Relaxed point defects in SiTe (R3m)

Each is one defect in a periodic cell, named by the atoms that it adds and removes. Nearby atoms may have rearranged, and its site needn't be the most stable one. Unless it was free, the lattice is the bulk crystal's, which may come from another functional.

Si in place of one Te atom (Si26Te24, charge -2), relaxed in r2SCAN:
50
Lattice="0 0 -10.5195 10.2044 5.8915 -3.5065 0 -11.7831 -3.5065" pbc="T T T"
Te 8.202 -7.044 -16.127
Si 10.183 -1.157 -14.054
Si 8.341 -4.866 -13.828
Te 0.019 -9.42 -12.62
Te 4.095 -9.417 -12.626
Te 2.052 -5.89 -12.636
Te 6.151 -5.897 -12.572
Te 8.18 -2.357 -12.6
Te 4.082 -2.342 -12.643
Te 6.147 1.203 -12.633
Si 10.203 -3.775 -10.709
Si 2.033 -3.521 -10.568
Si 6.074 -3.538 -10.633
Si 4.051 -0.03 -10.571
Si 8.163 -0.007 -10.562
Si 6.075 3.506 -10.554
Si 4.082 -7.128 -10.532
Si 1.798 -10.744 -10.317
Si 10.159 3.767 -10.325
Te 8.186 -4.715 -9.16
Te 2.025 -8.276 -9.08
Te 6.106 -8.253 -9.082
Te 0.016 -4.681 -9.098
Te 4.094 -4.698 -9.128
Te 2.055 -1.166 -9.116
Te 6.127 -1.171 -9.13
Te 8.177 2.389 -9.065
Si 8.511 4.913 -7.333
Si 1.988 -5.892 -7.053
Si 6.132 -5.916 -7.058
Si 8.174 -2.37 -7.063
Si 10.179 1.136 -7.129
Si 4.093 -2.389 -7.041
Si 6.077 1.209 -7.025
Te 2.056 -10.594 -5.65
Te 0.013 -7.076 -5.634
Te 4.119 -7.062 -5.619
Te 2.043 -3.515 -5.588
Te 6.164 -3.534 -5.592
Te 4.051 0.003 -5.574
Te 8.185 0.006 -5.62
Si 0.003 0.002 -5.432
Si 1.837 -1.06 -3.691
Si 4.16 2.401 -3.673
Si 2 -8.26 -3.558
Si 4.072 -4.708 -3.555
Si 6.095 -1.225 -3.551
Si 8.145 2.377 -3.55
Te 0.008 -2.335 -2.146
Si 0.002 0.001 -0.105

Te in place of one Si atom (Si24Te26, charge +2), relaxed in r2SCAN:
50
Lattice="0 0 -10.5195 10.2044 5.8915 -3.5065 0 -11.7831 -3.5065" pbc="T T T"
Te 8.015 -7.152 -15.988
Si 8.161 -4.713 -14.08
Te 6.137 -5.878 -12.661
Te 2.053 -5.861 -12.646
Te 4.088 -2.346 -12.639
Te 8.194 -2.326 -12.638
Te 6.125 1.155 -12.622
Te 0.001 -9.182 -12.445
Si 4.079 -7.085 -10.58
Si 10.181 -3.555 -10.61
Si 6.059 -3.528 -10.616
Si 4.095 -0.028 -10.551
Si 8.165 -0.03 -10.596
Si 6.117 3.529 -10.571
Si 10.202 3.533 -10.579
Si 0.016 -7.068 -10.528
Si 2.038 -3.559 -10.544
Te 8.12 -4.675 -9.216
Te 8.187 2.365 -9.154
Te 2.079 -8.24 -9.12
Te 0.008 -4.656 -9.091
Te 4.116 -4.715 -9.142
Te 6.154 -1.179 -9.14
Te 4.101 2.368 -9.137
Te 2.252 -1.299 -8.941
Si 2.002 -5.914 -7.059
Si 10.178 1.122 -7.111
Si 2.02 1.167 -7.051
Si 6.11 1.181 -7.074
Si 8.138 4.698 -7.134
Si 6.058 -5.904 -7.033
Si 4.094 -2.345 -7.024
Si 8.141 -2.344 -7.039
Te 0.014 -7.069 -5.63
Te 4.064 -7.058 -5.606
Te 6.178 -3.556 -5.586
Te 2.076 -3.52 -5.629
Te 0.029 0.013 -5.604
Te 4.105 0.03 -5.614
Te 8.18 0.033 -5.634
Te 6.133 3.541 -5.647
Si 4.054 -4.696 -3.587
Si 2.013 -1.189 -3.595
Si 6.082 -1.204 -3.554
Si 4.089 2.36 -3.56
Si 2.023 -8.222 -3.537
Si 8.122 2.309 -3.526
Te 10.182 5.878 -3.523
Te 0.01 -2.411 -2.204
Te 2.077 1.199 -2.145

Te in place of one Si atom (Si24Te26, charge +1, atomic moments summing to 0.5 μB), relaxed in r2SCAN:
50
Lattice="0 0 -10.5195 10.2044 5.8915 -3.5065 0 -11.7831 -3.5065" pbc="T T T"
Te 10.195 -3.321 -15.955
Te 7.964 -7.183 -15.895
Si 8.146 -4.742 -14.072
Te 4.046 -9.445 -12.571
Te 2.047 -5.874 -12.639
Te 6.117 -5.898 -12.629
Te 4.087 -2.338 -12.642
Te 8.193 -2.329 -12.631
Te 6.125 1.159 -12.626
Te 10.2 1.224 -12.584
Si 2.061 -10.592 -10.592
Si 4.103 -7.09 -10.61
Si 6.068 -3.528 -10.615
Si 8.153 -0.03 -10.588
Si 6.12 3.531 -10.607
Si 10.167 3.532 -10.572
Si 0.005 -7.071 -10.53
Si 2.033 -3.571 -10.535
Si 4.071 -0.021 -10.52
Te 8.157 -4.671 -9.225
Te 2.081 -8.244 -9.113
Te 4.119 -4.721 -9.141
Te 6.14 -1.179 -9.134
Te 8.158 2.358 -9.122
Te 2.22 -1.293 -8.941
Si 8.165 4.715 -7.16
Si 0.015 -9.437 -7.141
Si 2.007 -5.907 -7.057
Si 10.183 1.128 -7.111
Si 6.117 1.205 -7.105
Si 6.074 -5.927 -6.996
Si 4.086 -2.355 -7.025
Si 8.13 -2.343 -7.03
Te 2.126 -10.553 -5.706
Te 6.146 3.548 -5.66
Te 0.02 -7.074 -5.633
Te 4.069 -7.062 -5.611
Te 6.165 -3.56 -5.572
Te 2.071 -3.517 -5.622
Te 0.02 0.007 -5.608
Te 4.104 0.033 -5.609
Te 8.177 0.039 -5.635
Si 4.048 -4.707 -3.579
Si 2.042 -1.159 -3.632
Si 6.09 -1.202 -3.554
Si 4.105 2.368 -3.635
Si 2.017 -8.245 -3.507
Si 8.11 2.333 -3.489
Te 0.031 -2.382 -2.216
Te 0.026 0.014 -0.079
